Relaxed crystal structures

LiSr2Mg2As3 (P63/mmc), relaxed in r2SCAN+rVV10:
{"group": "P6_3/mmc", "cell": {"a": 4.425, "c": 22.911}, "sites": [["Sr", "4e", 0, 0, 0.1601], ["Li", "2d", "1/3", "2/3", 0.75], ["Mg", "4f", "1/3", "2/3", 0.0415], ["As", "2c", "1/3", "2/3", 0.25], ["As", "4f", "1/3", "2/3", 0.9234]]}

Sr3Al2As3P (C2), relaxed in r2SCAN+rVV10:
{"group": "C2", "cell": {"a": 13.442, "b": 10.367, "c": 6.748, "beta": 90.84}, "sites": [["Sr", "4c", 0.1218, 0.1295, 0.2867], ["Sr", "4c", 0.8762, 0.8676, 0.2125], ["Sr", "2a", 0, 0.3994, 0], ["Sr", "2b", 0, 0.5913, 0.5], ["Al", "4c", 0.2049, 0.3748, 0.6605], ["Al", "4c", 0.7957, 0.6174, 0.8251], ["As", "4c", 0.1159, 0.173, 0.7709], ["As", "4c", 0.8841, 0.8209, 0.7216], ["P", "4c", 0.1596, 0.4169, 0.3245], ["As", "4c", 0.8403, 0.5787, 0.1746]]}

LiSr3BeAs3 (P21/m), relaxed in r2SCAN+rVV10:
{"group": "P2_1/m", "cell": {"a": 7.55, "b": 8.142, "c": 7.494, "beta": 119.93}, "sites": [["Sr", "2a", 0, 0, 0], ["Sr", "4f", 0.3472, -0.0024, 0.6932], ["Be", "2e", 0.6654, 0.25, 0.6608], ["Li", "2e", 0.0099, 0.25, 0.3427], ["As", "2e", 0.9642, 0.25, 0.654], ["As", "2e", 0.6821, 0.25, 0.9802], ["As", "2e", 0.3573, 0.25, 0.37]]}

LiSrAs (P-62m), relaxed in r2SCAN:
{"group": "P-62m", "cell": {"a": 7.497, "c": 4.446}, "sites": [["Sr", "3g", 0.5795, 0, 0.5], ["Li", "3f", 0.2346, 0, 0], ["As", "2c", "1/3", "2/3", 0], ["As", "1b", 0, 0, 0.5]]}

LiSr3MgAs3 (Pm), relaxed in r2SCAN:
{"group": "Pm", "cell": {"a": 7.426, "b": 4.375, "c": 7.482, "beta": 116.04}, "sites": [["Sr", "1b", 0.58, 0.5, 0], ["Sr", "1b", -0.0472, 0.5, 0.6047], ["Sr", "1b", 0.4038, 0.5, 0.4526], ["Mg", "1a", 0.2253, 0, 0.0249], ["Li", "1a", -0.0213, 0, 0.2634], ["As", "1a", 0.2808, 0, 0.688], ["As", "1a", 0.6289, 0, 0.318], ["As", "1b", 0.0255, 0.5, 0.0574]]}

LiSrAs (P-62m), relaxed in r2SCAN+rVV10:
{"group": "P-62m", "cell": {"a": 7.459, "c": 4.436}, "sites": [["Sr", "3g", 0.5787, 0, 0.5], ["Li", "3f", 0.2347, 0, 0], ["As", "2c", "1/3", "2/3", 0], ["As", "1b", 0, 0, 0.5]]}

Sr3CaMg2As4 (Cm), relaxed in r2SCAN+rVV10:
{"group": "Cm", "cell": {"a": 16.86, "b": 4.406, "c": 7.395, "beta": 90.15}, "sites": [["Sr", "2a", 0.2963, 0, 0.575], ["Sr", "2a", 0.7002, 0, 0.08], ["Ca", "2a", 0.4649, 0, 0.2504], ["Sr", "2a", 0.5304, 0, 0.7529], ["Mg", "2a", 0.0922, 0, 0.4057], ["Mg", "2a", 0.902, 0, 0.9092], ["As", "2a", 0.0555, 0, 0.0521], ["As", "2a", 0.9372, 0, 0.538], ["As", "2a", 0.3288, 0, 0.9999], ["As", "2a", 0.6692, 0, 0.4947]]}
